Relaxed surfaces of ScWSi (Pnma)

Miller indices refer to the conventional cell with roughly a = 7.0 Å, b = 3.5 Å, c = 8.2 Å. A slab's termination, or an adsorbate's site, needn't be the most stable one. Unless it was free, the lattice is the bulk crystal's, which may come from another functional.

A (210) slab (16 Sc, 16 Si and 16 W atoms), relaxed in r2SCAN:
48
Lattice="8.1591 0 0 0 9.9559 0 0 0 23.6939" pbc="T T F"
Si 1.096 0.608 7.418
Si 2.983 5.586 7.418
Sc 2.672 2.821 7.769
Sc 1.408 7.799 7.769
W 0.514 4.868 8.243
W 3.566 9.846 8.243
W 7.785 2.495 8.268
W 4.453 7.473 8.268
Sc 5.444 4.519 8.528
Sc 6.795 9.497 8.528
Si 5.237 1.794 8.622
Si 7.002 6.771 8.622
Si 1.217 3.131 10.03
Si 2.862 8.109 10.03
Sc 1.34 0.406 10.182
Sc 2.74 5.384 10.182
W 3.635 2.49 10.59
W 7.699 4.956 10.595
W 0.445 7.468 10.59
W 4.54 9.934 10.595
Sc 6.801 2.092 10.96
Sc 5.437 7.07 10.96
Si 5.229 4.325 11.258
Si 7.01 9.303 11.258
Si 2.93 0.696 12.436
Si 1.149 5.674 12.436
Sc 1.358 2.93 12.734
Sc 2.722 7.907 12.734
W 0.46 0.065 13.099
W 4.524 2.532 13.103
W 3.619 5.043 13.099
W 7.715 7.51 13.103
Sc 6.819 4.615 13.512
Sc 5.42 9.593 13.512
Si 6.942 1.89 13.664
Si 5.297 6.868 13.664
Si 2.923 3.228 15.072
Si 1.157 8.206 15.072
Sc 2.715 0.502 15.166
Sc 1.364 5.48 15.166
W 0.374 2.526 15.426
W 3.706 7.504 15.426
W 7.645 0.153 15.451
W 4.593 5.131 15.451
Sc 5.488 2.2 15.925
Sc 6.751 7.178 15.925
Si 7.063 4.413 16.276
Si 5.176 9.391 16.276

A (210) slab with O added as an adsorbate (1 O, 16 Sc, 16 Si and 16 W atoms), relaxed in r2SCAN with the first 24 atoms held:
49
Lattice="8.1591 0 0 0 9.9559 0 0 0 23.6939" pbc="T T F"
Si 1.096 0.608 6.168
Si 2.983 5.586 6.168
Sc 2.672 2.821 6.519
Sc 1.408 7.799 6.519
W 7.785 2.495 7.018
W 0.514 4.868 6.993
W 4.453 7.473 7.018
W 3.566 9.846 6.993
Sc 5.444 4.519 7.278
Sc 6.795 9.497 7.278
Si 5.237 1.794 7.372
Si 7.002 6.771 7.372
Si 1.217 3.131 8.78
Si 2.862 8.109 8.78
Sc 1.34 0.406 8.932
Sc 2.74 5.384 8.932
W 3.635 2.49 9.34
W 7.699 4.956 9.345
W 0.445 7.468 9.34
W 4.54 9.934 9.345
Sc 6.801 2.092 9.71
Sc 5.437 7.07 9.71
Si 5.229 4.325 10.008
Si 7.01 9.303 10.008
Si 2.928 0.7 11.176
Si 1.156 5.672 11.214
Sc 1.35 2.926 11.467
Sc 2.724 7.916 11.483
W 0.453 0.065 11.841
W 3.621 5.018 11.845
W 7.71 7.501 11.84
W 4.533 2.53 11.863
Sc 6.839 4.617 12.237
Sc 5.407 9.588 12.267
Si 6.951 1.887 12.413
Si 5.266 6.851 12.452
Si 1.145 8.224 13.744
Si 2.908 3.153 13.764
Sc 2.715 0.472 13.901
Sc 1.438 5.49 14.062
W 7.645 0.148 14.21
W 0.38 2.496 14.18
W 4.547 5.055 14.241
W 3.706 7.58 14.227
Sc 6.742 7.172 14.642
Sc 5.492 2.209 14.67
Si 7.027 4.413 14.973
Si 5.182 9.417 15.04
O 3.063 5.953 15.222

A (210) slab with O added as an adsorbate (1 O, 16 Sc, 16 Si and 16 W atoms), relaxed in r2SCAN with the first 24 atoms held:
49
Lattice="8.1591 0 0 0 9.9559 0 0 0 23.6939" pbc="T T F"
Si 1.096 0.608 6.168
Si 2.983 5.586 6.168
Sc 2.672 2.821 6.519
Sc 1.408 7.799 6.519
W 7.785 2.495 7.018
W 0.514 4.868 6.993
W 4.453 7.473 7.018
W 3.566 9.846 6.993
Sc 5.444 4.519 7.278
Sc 6.795 9.497 7.278
Si 5.237 1.794 7.372
Si 7.002 6.771 7.372
Si 1.217 3.131 8.78
Si 2.862 8.109 8.78
Sc 1.34 0.406 8.932
Sc 2.74 5.384 8.932
W 3.635 2.49 9.34
W 7.699 4.956 9.345
W 0.445 7.468 9.34
W 4.54 9.934 9.345
Sc 6.801 2.092 9.71
Sc 5.437 7.07 9.71
Si 5.229 4.325 10.008
Si 7.01 9.303 10.008
Si 2.933 0.705 11.184
Si 1.146 5.674 11.214
Sc 1.351 2.931 11.486
Sc 2.726 7.912 11.471
W 0.462 0.071 11.837
W 3.62 5.041 11.846
W 7.709 7.513 11.844
W 4.522 2.542 11.869
Sc 6.813 4.603 12.221
Sc 5.415 9.581 12.262
Si 6.926 1.876 12.422
Si 5.305 6.864 12.424
Si 2.903 3.225 13.829
Si 1.172 8.223 13.751
Sc 2.72 0.504 13.919
Sc 1.335 5.508 14.068
W 7.634 0.111 14.193
W 0.397 2.437 14.165
W 4.602 5.106 14.186
W 3.707 7.492 14.174
Sc 5.499 2.138 14.706
Sc 6.784 7.128 14.731
Si 7.028 4.349 14.995
Si 5.16 9.373 15.036
O 8.006 5.681 15.512
